Relaxed crystal structures

Cu3Si (Pm-3m), relaxed in r2SCAN:
{"group": "Pm-3m", "cell": {"a": 3.596}, "sites": [["Si", "1a", 0, 0, 0], ["Cu", "3c", 0, 0.5, 0.5]]}
